Relaxed structures from a DFT study of these cases:
- tetrakis(dimethylamido)hafnium adsorbed on a full inhibitor layer of methanethiol (bound by MeSH → CH3S* + ½ H2; 8.1 per nm²) on bare W(110)
- the reaction Hf(NMe2)4 → C8H23HfN4* + H* (by C-H scission; Hf(NMe2)4 = tetrakis(dimethylamido)hafnium) at a full inhibitor layer of methanethiol (bound by MeSH → CH3S* + ½ H2; 8.1 per nm²) on bare W(110)
- the reaction Hf(NMe2)4 → Hf(NMe2)3* + NMe2* (Hf(NMe2)4 = tetrakis(dimethylamido)hafnium) at a full inhibitor layer of methanethiol (bound by MeSH → CH3S* + ½ H2; 8.1 per nm²) on bare W(110)
- the reaction [CH3S]* + Hf(NMe2)4 → NMe2* + [CH3S]Hf(NMe2)3 (Hf(NMe2)4 = tetrakis(dimethylamido)hafnium) at a full inhibitor layer of methanethiol (bound by MeSH → CH3S* + ½ H2; 8.1 per nm²) on bare W(110)
- tetrakis(dimethylamido)hafnium adsorbed on a full inhibitor layer of methanethiol (bound by MeSH → CH3S* + ½ H2; 8.1 per nm²), less one molecule per cell, on bare W(110)
- the reaction Hf(NMe2)4 → C8H23HfN4* + H* (by C-H scission; Hf(NMe2)4 = tetrakis(dimethylamido)hafnium) at a full inhibitor layer of methanethiol (bound by MeSH → CH3S* + ½ H2; 8.1 per nm²), less one molecule per cell, on bare W(110)
- the reaction Hf(NMe2)4 → Hf(NMe2)3* + NMe2* (Hf(NMe2)4 = tetrakis(dimethylamido)hafnium) at a full inhibitor layer of methanethiol (bound by MeSH → CH3S* + ½ H2; 8.1 per nm²), less one molecule per cell, on bare W(110)
- the reaction [CH3S]* + Hf(NMe2)4 → NMe2* + [CH3S]Hf(NMe2)3 (Hf(NMe2)4 = tetrakis(dimethylamido)hafnium) at a full inhibitor layer of methanethiol (bound by MeSH → CH3S* + ½ H2; 8.1 per nm²), less one molecule per cell, on bare W(110)

They can include metastable forms and reference structures, such as a clean host or a free molecule. Learned potentials proposed many of the starting structures, and made any amorphous part.

A slab (C20H60HfN4S12W84), relaxed in r2SCAN+rVV10 with the first 42 atoms held:
181
Lattice="12.9382 0 0 -5.9863 11.47 0 0 0 32.5" pbc="T T F"
W 3.862 0.273 6
W 11.586 0.819 6
W 6.373 1.365 6
W 1.159 1.912 6
W 8.883 2.458 6
W 3.669 3.004 6
W -1.545 3.55 6
W 6.179 4.096 6
W 0.965 4.643 6
W 8.69 5.189 6
W 3.476 5.735 6
W -1.738 6.281 6
W 5.986 6.827 6
W 0.772 7.374 6
W 8.497 7.92 6
W 3.283 8.466 6
W -1.931 9.012 6
W 5.793 9.558 6
W 0.579 10.104 6
W -4.635 10.651 6
W 3.09 11.197 6
W 0 0 8.235
W 7.724 0.546 8.235
W 2.51 1.092 8.235
W 10.235 1.639 8.235
W 5.021 2.185 8.235
W -0.193 2.731 8.235
W 7.531 3.277 8.235
W 2.317 3.823 8.235
W 10.042 4.37 8.235
W 4.828 4.916 8.235
W -0.386 5.462 8.235
W 7.338 6.008 8.235
W 2.124 6.554 8.235
W -3.09 7.101 8.235
W 4.635 7.647 8.235
W -0.579 8.193 8.235
W 7.145 8.739 8.235
W 1.931 9.285 8.235
W -3.283 9.832 8.235
W 4.441 10.378 8.235
W -0.772 10.924 8.235
W 11.605 0.816 10.448
W 8.896 2.461 10.408
W 3.441 5.754 10.407
W 8.471 7.907 10.44
W 5.791 9.576 10.441
W -4.603 10.637 10.432
W 3.884 0.294 10.519
W 6.382 1.387 10.505
W 1.168 1.91 10.484
W 3.667 3.014 10.506
W -1.52 3.55 10.473
W 6.174 4.085 10.497
W 0.941 4.645 10.463
W 8.68 5.18 10.486
W -1.745 6.292 10.459
W 5.975 6.821 10.497
W 0.75 7.403 10.472
W 3.284 8.495 10.486
W -1.932 8.993 10.45
W 0.573 10.093 10.496
W 3.096 11.184 10.48
W 10.216 1.637 12.55
W 7.736 0.579 12.637
W 2.318 3.769 12.607
W 2.14 6.529 12.583
W -3.085 7.082 12.612
W 4.656 7.758 12.613
W 7.154 8.743 12.647
W -3.289 9.781 12.636
W -0.791 10.86 12.615
W -5.945 11.427 12.573
W 7.786 3.259 12.721
W 10.111 4.388 12.663
W 4.657 5.083 12.666
W -0.324 5.403 12.683
W 7.303 6.008 12.711
W 2.531 1.003 12.767
W -0.211 2.707 12.755
W -0.586 8.139 12.771
W 1.96 9.302 12.814
W 4.471 10.443 12.772
W 5.129 2.279 12.892
S 6.176 4.15 14.224
S 11.651 0.885 14.317
S 6.108 0.698 14.429
S 3.636 6.369 14.432
S 3.219 2.563 14.468
S -1.803 6.882 14.618
S 0.359 4.182 14.695
S 7.628 7.564 14.677
S 0.43 9.104 14.742
S 9.271 3.4 14.778
S 3.521 9.576 14.818
S -3.143 10.878 14.772
H 7.47 10.381 15.331
H 8.876 0.371 15.524
H 0.9 6.863 15.593
H 8.262 5.465 15.664
H 5.635 8.346 15.842
C -4.56 10.578 15.9
C 6.116 3.823 16.023
C 8.968 4.728 16.034
H 5.833 6.595 16.031
C 6.354 7.545 16.011
C 0.939 7.872 16
H -1.891 8.907 16.044
C 2.919 10.854 15.989
H -1.587 3.61 16.089
C -2.228 7.876 16.141
C 5.81 0.574 16.242
C 11.665 0.897 16.172
H 1.582 2.293 16.152
C 2.668 2.309 16.202
H 6.872 3.067 16.213
H 5.125 3.437 16.239
C -0.653 4.143 16.242
H 9.916 5.225 16.213
C 3.42 5.926 16.224
H -3.313 7.83 16.213
H 2.45 5.436 16.296
H 1.956 8.128 16.288
H 1.916 10.554 16.288
H 4.98 1.223 16.492
H -0.36 1.392 16.489
H 10.785 1.442 16.507
H -0.84 5.175 16.537
H 4.215 5.255 16.527
H -4.31 9.706 16.506
H -0.418 11.003 16.451
H 5.666 11.333 16.512
H 3.046 1.356 16.562
H 6.33 4.726 16.588
H -4.685 11.44 16.551
H 6.713 0.883 16.762
H 3.001 3.143 16.82
H 3.452 6.836 16.819
H 0.279 7.977 16.861
H 3.569 10.85 16.865
H -0.048 3.649 17.004
H 8.618 4.265 16.956
H -1.768 7.382 16.997
H 6.888 7.693 16.953
H 8.762 2.124 17.428
H 4.406 8.855 17.654
H 5.899 9.448 18.392
H 8.186 0.823 18.475
H 1.37 1.141 18.487
C 8.58 1.842 18.477
H 10.583 3.715 18.496
C 4.894 9.081 18.615
H 2.228 9.445 18.719
H 0.065 2.296 18.794
H 7.794 2.508 18.869
H 4.991 8.127 19.16
C 0.687 1.527 19.259
N 9.779 1.91 19.278
C 10.274 3.26 19.449
N 4.147 10.062 19.367
C 2.798 9.614 19.646
H -4.655 10.426 19.679
N -0.131 0.478 19.817
H 9.515 3.916 19.9
H 1.312 2.014 20.024
Hf 10.79 0.365 20.11
H 11.148 3.272 20.113
H 2.791 8.67 20.212
H 2.257 10.355 20.243
C -5.31 10.906 20.422
H 6.996 10.118 20.847
H -4.672 11.29 21.231
N 10.335 0.321 22.105
H 9.58 2.272 22.251
H 4.996 9.803 22.321
C 9.806 1.414 22.889
C 4.64 10.638 22.931
H 8.875 1.13 23.404
H 3.744 10.29 23.467
H 10.513 1.747 23.664
H 5.409 10.853 23.689

A slab (C20H60HfN4S12W84), relaxed in r2SCAN+rVV10 with the first 42 atoms held:
181
Lattice="12.9382 0 0 -5.9863 11.47 0 0 0 32.5" pbc="T T F"
W 3.862 0.273 6
W 11.586 0.819 6
W 6.373 1.365 6
W 1.159 1.912 6
W 8.883 2.458 6
W 3.669 3.004 6
W -1.545 3.55 6
W 6.179 4.096 6
W 0.965 4.643 6
W 8.69 5.189 6
W 3.476 5.735 6
W -1.738 6.281 6
W 5.986 6.827 6
W 0.772 7.374 6
W 8.497 7.92 6
W 3.283 8.466 6
W -1.931 9.012 6
W 5.793 9.558 6
W 0.579 10.104 6
W -4.635 10.651 6
W 3.09 11.197 6
W 0 0 8.235
W 7.724 0.546 8.235
W 2.51 1.092 8.235
W 10.235 1.639 8.235
W 5.021 2.185 8.235
W -0.193 2.731 8.235
W 7.531 3.277 8.235
W 2.317 3.823 8.235
W 10.042 4.37 8.235
W 4.828 4.916 8.235
W -0.386 5.462 8.235
W 7.338 6.008 8.235
W 2.124 6.554 8.235
W -3.09 7.101 8.235
W 4.635 7.647 8.235
W -0.579 8.193 8.235
W 7.145 8.739 8.235
W 1.931 9.285 8.235
W -3.283 9.832 8.235
W 4.441 10.378 8.235
W -0.772 10.924 8.235
W 11.605 0.815 10.447
W 8.896 2.463 10.408
W 3.441 5.755 10.407
W 8.47 7.906 10.442
W 5.792 9.576 10.441
W -4.602 10.636 10.433
W 3.884 0.294 10.518
W 6.382 1.387 10.504
W 1.167 1.91 10.483
W 3.668 3.013 10.506
W -1.52 3.55 10.471
W 6.175 4.085 10.499
W 0.941 4.645 10.461
W 8.679 5.181 10.488
W -1.746 6.292 10.458
W 5.975 6.821 10.498
W 0.749 7.403 10.473
W 3.284 8.496 10.485
W -1.933 8.992 10.451
W 0.572 10.093 10.496
W 3.096 11.184 10.48
W 10.218 1.638 12.546
W 7.735 0.579 12.636
W 2.318 3.768 12.606
W 2.139 6.531 12.581
W -3.086 7.079 12.615
W 4.654 7.762 12.611
W -3.289 9.777 12.634
W -0.791 10.859 12.614
W -5.943 11.426 12.572
W 7.792 3.257 12.724
W 10.112 4.388 12.664
W 4.653 5.084 12.664
W -0.326 5.403 12.68
W 7.297 6.01 12.719
W 7.154 8.741 12.656
W 2.533 1.002 12.766
W -0.208 2.709 12.752
W -0.588 8.136 12.771
W 1.958 9.303 12.815
W 4.471 10.443 12.772
W 5.131 2.278 12.891
S 6.176 4.151 14.214
S 11.653 0.889 14.309
S 6.108 0.697 14.427
S 3.647 6.379 14.422
S 3.223 2.563 14.462
S -1.808 6.877 14.624
S 0.377 4.19 14.689
S 7.613 7.571 14.701
S 0.428 9.097 14.741
S 9.279 3.398 14.78
S 3.518 9.584 14.821
S -3.118 10.888 14.762
H 7.501 10.413 15.342
H 8.873 0.383 15.509
H 0.936 6.854 15.572
H 8.293 5.469 15.676
H 5.362 7.803 15.678
C -4.525 10.606 15.906
C 6.107 3.851 16.013
C 8.976 4.712 16.049
C 0.939 7.859 15.992
H -1.88 8.912 16.037
C 2.905 10.868 15.98
H -1.57 3.611 16.062
C 6.369 7.663 16.057
C -2.227 7.886 16.14
C 5.815 0.585 16.243
C 11.653 0.879 16.16
H 1.598 2.3 16.164
C 2.685 2.323 16.205
H 6.841 3.077 16.219
H 5.103 3.504 16.236
C -0.632 4.13 16.234
C 3.507 6.007 16.232
H -3.313 7.849 16.214
H 9.931 5.187 16.254
H 2.599 5.414 16.346
H 1.943 8.14 16.301
H 1.896 10.572 16.26
H 5.007 1.261 16.495
H -0.373 1.369 16.489
H 10.772 1.42 16.499
H -0.813 5.158 16.55
H -4.273 9.737 16.514
H -0.442 11.022 16.456
H 5.648 11.308 16.477
H 1.348 0.005 16.553
H 3.073 1.377 16.573
H 6.349 4.759 16.555
H 4.384 5.46 16.553
H 6.656 8.536 16.645
H 6.441 6.78 16.695
H 6.731 0.87 16.755
H 3.018 3.166 16.81
H 3.435 6.943 16.779
H 0.263 7.936 16.842
H 3.536 10.867 16.869
H -0.039 3.615 16.992
H 8.604 4.24 16.957
H -1.772 7.394 17
H 8.703 1.943 17.521
H 4.406 8.938 17.656
H 10.665 3.321 18.241
H 2.051 9.396 18.454
H 12.499 0.365 18.638
C 8.505 1.786 18.595
H 7.993 0.824 18.694
C 4.718 9.035 18.707
H 5.748 9.404 18.712
H 7.802 2.573 18.917
H 4.732 8.019 19.134
C 10.407 3.073 19.281
N 9.72 1.802 19.378
N 3.85 9.92 19.45
H -5.082 10.986 19.412
C 0.212 0.365 19.522
H 0.811 1.289 19.476
C 2.485 9.435 19.465
H 9.785 3.897 19.664
H 11.333 3.055 19.862
H 2.421 8.418 19.884
H 1.849 10.082 20.077
Hf 10.362 0.173 20.419
N 12.364 0.284 20.736
C 0.24 0.304 21.927
H 0.832 1.229 21.999
H -5.036 10.934 21.95
H 8.353 2.024 22.11
N 9.369 0.2 22.186
H 4.22 9.77 22.543
H 12.55 0.24 22.817
C 8.452 1.155 22.762
H 7.451 0.72 22.907
C 3.535 10.487 23.012
H 2.577 9.969 23.168
H 8.795 1.504 23.747
H 3.944 10.73 24.004

A slab (C20H60HfN4S12W84), relaxed in r2SCAN+rVV10 with the first 42 atoms held:
181
Lattice="12.9382 0 0 -5.9863 11.47 0 0 0 32.5" pbc="T T F"
W 3.862 0.273 6
W 11.586 0.819 6
W 6.373 1.365 6
W 1.159 1.912 6
W 8.883 2.458 6
W 3.669 3.004 6
W -1.545 3.55 6
W 6.179 4.096 6
W 0.965 4.643 6
W 8.69 5.189 6
W 3.476 5.735 6
W -1.738 6.281 6
W 5.986 6.827 6
W 0.772 7.374 6
W 8.497 7.92 6
W 3.283 8.466 6
W -1.931 9.012 6
W 5.793 9.558 6
W 0.579 10.104 6
W -4.635 10.651 6
W 3.09 11.197 6
W 0 0 8.235
W 7.724 0.546 8.235
W 2.51 1.092 8.235
W 10.235 1.639 8.235
W 5.021 2.185 8.235
W -0.193 2.731 8.235
W 7.531 3.277 8.235
W 2.317 3.823 8.235
W 10.042 4.37 8.235
W 4.828 4.916 8.235
W -0.386 5.462 8.235
W 7.338 6.008 8.235
W 2.124 6.554 8.235
W -3.09 7.101 8.235
W 4.635 7.647 8.235
W -0.579 8.193 8.235
W 7.145 8.739 8.235
W 1.931 9.285 8.235
W -3.283 9.832 8.235
W 4.441 10.378 8.235
W -0.772 10.924 8.235
W 11.603 0.816 10.444
W 8.925 2.452 10.42
W 0.983 4.642 10.412
W 3.439 5.743 10.423
W 8.455 7.926 10.437
W 5.791 9.573 10.427
W -4.638 10.638 10.417
W 3.9 0.289 10.508
W 6.392 1.363 10.494
W 1.179 1.93 10.481
W 3.702 3.007 10.482
W -1.524 3.55 10.521
W 6.167 4.072 10.494
W 8.7 5.198 10.516
W -1.743 6.3 10.476
W 5.967 6.813 10.474
W 0.746 7.401 10.498
W 3.278 8.494 10.455
W -1.939 9.012 10.504
W 0.563 10.093 10.515
W 3.103 11.193 10.477
W 7.726 0.537 12.603
W 2.494 1.06 12.579
W 7.812 3.231 12.642
W 2.178 6.625 12.602
W 4.647 7.751 12.604
W 7.1 8.743 12.647
W -3.317 9.873 12.641
W 6.964 11.438 12.606
W -0.206 2.615 12.691
W 2.245 3.799 12.736
W 10.178 4.512 12.684
W 4.607 5.066 12.662
W -0.1 5.346 12.686
W 7.239 5.933 12.678
W -3.314 7.24 12.717
W -0.629 8.112 12.742
W 4.428 10.403 12.666
W 10.232 1.644 12.765
W 1.92 9.296 12.809
W -0.85 10.914 12.787
W 5.169 2.263 12.871
H -5.104 10.099 13.695
S -1.731 6.257 14.139
S 6.197 4.149 14.15
S 3.29 2.349 14.376
S 3.738 6.434 14.448
S 6.271 0.797 14.472
S 11.824 0.951 14.48
S 9.344 3.13 14.475
S 7.953 7.387 14.468
S 0.696 4.11 14.57
S 0.408 9.038 14.739
S 3.54 9.652 14.768
S -2.529 10.639 14.769
H 8.744 0.394 15.429
H 1.274 6.93 15.55
H -2.339 8.38 15.691
H 6.094 9.664 15.796
C -1.874 5.925 15.925
C 5.941 4.019 15.958
C 1.028 7.88 16.013
C 3.117 10.984 15.958
C 2.944 2.065 16.137
H -1.022 2.774 16.1
H 4.873 4.137 16.114
H -1.506 4.914 16.081
C -2.378 9.378 16.111
H -5.281 10.651 16.084
C -0.879 1.7 16.174
H -2.924 5.992 16.182
C 4.109 6.703 16.236
C 6.045 0.528 16.287
H 3.151 1.013 16.324
H 1.884 2.246 16.27
H 6.273 3.035 16.273
C 9.083 3.147 16.313
C 7.838 7.08 16.289
C 1.092 4.531 16.37
H 2.173 4.601 16.446
H 5.138 6.409 16.407
H 3.982 7.77 16.401
H 1.926 8.32 16.446
H 0.112 10.923 16.448
H 0.127 1.451 16.506
H 6.487 4.799 16.478
H 8.062 6.036 16.503
H -1.295 6.647 16.493
C 6.789 10.14 16.481
H 4.03 11.222 16.505
H 5.075 0.919 16.572
H 8.556 2.235 16.587
H 8.491 4.023 16.562
H 0.63 5.473 16.635
H 6.826 7.33 16.591
H 2.361 10.605 16.649
H -3.282 9.5 16.715
H -1.499 9.578 16.725
H 6.845 1.032 16.827
H 11.328 1.236 16.832
H 3.531 2.725 16.775
H 10.042 3.192 16.821
H 8.543 7.736 16.797
H 0.271 7.777 16.794
H 3.431 6.123 16.862
H 0.714 3.734 17.008
H 4.558 9.601 17.818
N 6.635 10.051 17.812
H 5.619 8.198 18.038
C 5.493 9.259 18.275
H 3.955 0.838 18.538
H 2.288 2.674 18.738
H 11.234 1.048 19.066
H -2.431 10.721 19.203
C 3.411 0.326 19.344
N 2.001 0.663 19.338
H 7.694 7.553 19.328
H 5.38 9.343 19.365
C 1.796 2.085 19.526
H 0.731 2.332 19.507
Hf -5.448 10.737 19.586
H -3.628 7.354 20.023
C 11.031 0.932 20.138
H 10.019 0.505 20.231
C 8.297 7.738 20.22
H 3.893 0.612 20.293
H 2.201 2.433 20.49
N -4.623 9.149 20.534
H 11.001 1.942 20.576
N 12.034 0.098 20.766
H 7.879 7.142 21.044
H -2.779 9.107 21.583
C -3.822 9.434 21.71
H -3.8 10.512 21.913
C 5.795 11.39 22.177
H 4.814 10.924 22.36
H -4.219 8.937 22.607
H 6.555 10.748 22.628
H 11.788 0.879 22.716

A slab (C20H60HfN4S12W84), relaxed in r2SCAN+rVV10 with the first 42 atoms held:
181
Lattice="12.9382 0 0 -5.9863 11.47 0 0 0 32.5" pbc="T T F"
W 3.862 0.273 6
W 11.586 0.819 6
W 6.373 1.365 6
W 1.159 1.912 6
W 8.883 2.458 6
W 3.669 3.004 6
W -1.545 3.55 6
W 6.179 4.096 6
W 0.965 4.643 6
W 8.69 5.189 6
W 3.476 5.735 6
W -1.738 6.281 6
W 5.986 6.827 6
W 0.772 7.374 6
W 8.497 7.92 6
W 3.283 8.466 6
W -1.931 9.012 6
W 5.793 9.558 6
W 0.579 10.104 6
W -4.635 10.651 6
W 3.09 11.197 6
W 0 0 8.235
W 7.724 0.546 8.235
W 2.51 1.092 8.235
W 10.235 1.639 8.235
W 5.021 2.185 8.235
W -0.193 2.731 8.235
W 7.531 3.277 8.235
W 2.317 3.823 8.235
W 10.042 4.37 8.235
W 4.828 4.916 8.235
W -0.386 5.462 8.235
W 7.338 6.008 8.235
W 2.124 6.554 8.235
W -3.09 7.101 8.235
W 4.635 7.647 8.235
W -0.579 8.193 8.235
W 7.145 8.739 8.235
W 1.931 9.285 8.235
W -3.283 9.832 8.235
W 4.441 10.378 8.235
W -0.772 10.924 8.235
W 11.614 0.819 10.442
W 8.932 2.448 10.414
W 0.981 4.637 10.41
W 3.444 5.743 10.435
W 8.453 7.924 10.431
W 5.792 9.568 10.432
W -4.625 10.646 10.421
W 3.089 11.18 10.447
W 3.896 0.289 10.518
W 6.394 1.366 10.492
W 1.167 1.914 10.492
W 3.698 3.007 10.492
W -1.515 3.566 10.505
W 6.179 4.077 10.496
W 8.694 5.199 10.516
W -1.745 6.3 10.48
W 5.957 6.803 10.464
W 0.746 7.397 10.506
W 3.271 8.49 10.455
W -1.942 9.008 10.515
W 0.555 10.089 10.509
W 7.09 8.768 12.543
W 7.708 0.528 12.599
W 2.479 1.034 12.577
W 10.207 1.641 12.589
W 2.172 6.606 12.596
W 4.645 7.746 12.612
W 4.412 10.433 12.646
W 7.821 3.237 12.661
W 2.296 3.797 12.703
W 10.179 4.501 12.691
W 4.637 5.073 12.69
W -0.129 5.331 12.679
W 7.249 5.998 12.692
W -3.362 7.236 12.741
W -0.627 8.104 12.749
W -3.354 9.842 12.688
W 6.901 11.459 12.681
W -0.18 2.607 12.768
W 1.92 9.29 12.797
W -0.856 10.899 12.791
W 5.176 2.264 12.882
H -5.1 10.063 13.691
S -1.737 6.269 14.145
S 6.237 4.115 14.165
S 3.329 2.379 14.359
S 9.445 2.992 14.427
S 6.268 0.768 14.482
S 0.692 4.073 14.522
S 3.769 6.422 14.481
S 3.581 9.65 14.739
S 12.29 0.967 14.792
S 8.135 6.902 14.781
S 0.468 8.928 14.766
S -2.486 10.662 14.78
H 6.389 8.582 15.321
H 8.717 0.328 15.507
H 1.111 6.706 15.615
H 1.626 0.601 15.704
C 7.371 8.311 15.714
H -2.445 8.413 15.705
H 8.036 9.169 15.657
C -1.861 6.059 15.949
C 6.476 4.124 15.965
C 1.097 7.721 16.01
C 3.26 10.971 15.974
C 0.616 0.631 16.108
H -1.729 5.004 16.147
C -2.312 9.406 16.115
C 3.513 2.704 16.157
H 6.823 3.134 16.243
H 7.233 4.882 16.168
H -2.864 6.376 16.23
H 5.462 6.505 16.193
C 4.391 6.685 16.203
C 6.081 0.428 16.281
C 9.525 3.002 16.269
H 3.308 3.761 16.325
H 2.11 8.032 16.261
H 4.234 11.314 16.325
H 4.531 2.458 16.434
C 0.447 3.952 16.356
H -1.099 6.656 16.436
H 0.491 10.897 16.441
H 5.022 0.456 16.532
H 10.555 2.765 16.53
H -0.49 3.433 16.548
H 5.541 4.364 16.459
H 4.192 7.725 16.459
H -5.624 11.111 16.495
H 9.232 3.98 16.647
H -1.344 9.502 16.604
H 2.825 2.064 16.707
H 8.871 2.22 16.653
H 1.267 3.387 16.782
H 0.441 4.959 16.761
H 7.28 7.972 16.75
H -3.105 9.633 16.829
H 2.684 10.543 16.798
H 6.651 1.162 16.853
H 0.521 1.354 16.921
H 3.877 6.003 16.882
H 0.467 7.802 16.9
H 10.983 1.306 17.995
H 2.19 5.574 18.397
H -4.453 10.247 18.588
H 12.03 0.096 18.72
H 4.294 1.344 18.692
H -1.768 10.942 18.788
C 3.741 0.439 18.894
C 11.441 0.988 18.939
H -1.846 3.715 18.984
H 0.61 5.111 19.032
H 4.212 4.256 19.161
N 2.466 0.531 19.322
C 1.672 5.166 19.279
N -0.668 2.024 19.515
C -4.206 10.734 19.539
H 10.626 0.703 19.621
N 2.186 3.868 19.651
C -1.432 3.205 19.867
Hf 1.281 2.082 20.043
C 3.588 3.949 20.016
H 1.797 5.899 20.09
H -3.583 10.053 20.132
H -5.139 10.891 20.093
H 3.969 2.977 20.351
H -0.804 3.933 20.399
H 10.666 2.96 20.534
H 3.762 4.67 20.828
H 3.384 1.417 22.031
N 1.3 1.721 22.055
H -0.751 1.913 22.444
C 2.551 1.473 22.74
C 0.186 1.736 22.975
H 2.53 0.516 23.283
H 0.09 0.779 23.511
H 2.786 2.258 23.474
H 0.296 2.52 23.741

A slab (C12H36S12W84), relaxed in r2SCAN+rVV10 with the first 42 atoms held:
144
Lattice="12.9382 0 0 -5.9863 11.47 0 0 0 25" pbc="T T F"
W 3.862 0.273 6
W 11.586 0.819 6
W 6.373 1.365 6
W 1.159 1.912 6
W 8.883 2.458 6
W 3.669 3.004 6
W -1.545 3.55 6
W 6.179 4.096 6
W 0.965 4.643 6
W 8.69 5.189 6
W 3.476 5.735 6
W -1.738 6.281 6
W 5.986 6.827 6
W 0.772 7.374 6
W 8.497 7.92 6
W 3.283 8.466 6
W -1.931 9.012 6
W 5.793 9.558 6
W 0.579 10.104 6
W -4.635 10.651 6
W 3.09 11.197 6
W 0 0 8.235
W 7.724 0.546 8.235
W 2.51 1.092 8.235
W 10.235 1.639 8.235
W 5.021 2.185 8.235
W -0.193 2.731 8.235
W 7.531 3.277 8.235
W 2.317 3.823 8.235
W 10.042 4.37 8.235
W 4.828 4.916 8.235
W -0.386 5.462 8.235
W 7.338 6.008 8.235
W 2.124 6.554 8.235
W -3.09 7.101 8.235
W 4.635 7.647 8.235
W -0.579 8.193 8.235
W 7.145 8.739 8.235
W 1.931 9.285 8.235
W -3.283 9.832 8.235
W 4.441 10.378 8.235
W -0.772 10.924 8.235
W 11.614 0.815 10.44
W 8.931 2.446 10.414
W 0.98 4.637 10.411
W 3.443 5.743 10.437
W 8.454 7.927 10.429
W 5.791 9.572 10.43
W -4.625 10.645 10.413
W 3.896 0.29 10.521
W 6.395 1.365 10.492
W 1.168 1.914 10.493
W 3.698 3.007 10.495
W -1.517 3.564 10.504
W 6.177 4.077 10.497
W 8.695 5.199 10.519
W -1.745 6.298 10.48
W 5.958 6.804 10.467
W 0.747 7.394 10.507
W 3.272 8.49 10.458
W -1.942 9.005 10.509
W 0.558 10.089 10.51
W 3.088 11.178 10.453
W 7.103 8.783 12.532
W 7.703 0.526 12.607
W 2.461 1.016 12.584
W 10.2 1.643 12.59
W 2.172 6.605 12.6
W 4.645 7.744 12.604
W 7.815 3.235 12.661
W 2.284 3.796 12.705
W 10.179 4.496 12.689
W 4.627 5.072 12.696
W -0.13 5.323 12.681
W 7.244 5.987 12.691
W -3.362 7.245 12.737
W -0.63 8.103 12.75
W -3.364 9.835 12.664
W 4.422 10.437 12.665
W 6.909 11.441 12.659
W -0.192 2.597 12.76
W 1.926 9.29 12.8
W -0.852 10.893 12.784
W 5.176 2.258 12.871
S -1.745 6.269 14.141
S 6.238 4.122 14.165
S 3.324 2.374 14.346
S 9.446 2.986 14.435
S 6.251 0.764 14.489
S 0.673 4.053 14.531
S 3.781 6.438 14.483
S 3.571 9.645 14.749
S 12.259 0.893 14.77
S 8.108 6.974 14.757
S 0.457 8.931 14.765
S -2.521 10.654 14.762
H 6.287 8.556 15.296
H 7.883 9.349 15.282
H 8.691 0.312 15.514
H 1.089 6.706 15.593
C 7.337 8.45 15.573
H 1.576 0.583 15.739
H -2.501 8.409 15.705
C -1.89 6.046 15.941
C 6.504 4.126 15.962
C 1.075 7.715 16.001
C 3.227 10.955 15.986
C 0.56 0.611 16.127
C 3.522 2.691 16.143
H -1.747 4.992 16.134
C -2.378 9.405 16.109
H 6.846 3.132 16.232
H 7.272 4.876 16.156
H -2.901 6.349 16.21
H 5.46 6.518 16.212
C 4.385 6.68 16.214
C 6.048 0.416 16.291
C 9.542 2.907 16.279
H 3.304 3.744 16.315
H 2.086 8.02 16.263
H 4.546 2.462 16.414
C 0.468 3.974 16.379
H -1.144 6.649 16.446
H 4.19 11.297 16.365
H 4.986 0.435 16.522
H 10.547 2.559 16.521
H 5.581 4.376 16.472
H 4.168 7.713 16.483
H 0.462 10.887 16.452
H -5.675 11.104 16.548
H 8.819 2.173 16.632
H -0.503 3.538 16.601
H -1.421 9.504 16.618
H 2.842 2.043 16.693
H 9.338 3.887 16.704
H 7.427 8.288 16.65
H 1.247 3.337 16.776
H 0.556 4.98 16.786
H -3.193 9.63 16.801
H 2.634 10.519 16.793
H 6.603 1.154 16.871
H 0.436 1.364 16.905
H 3.875 5.984 16.882
H 0.438 7.786 16.886
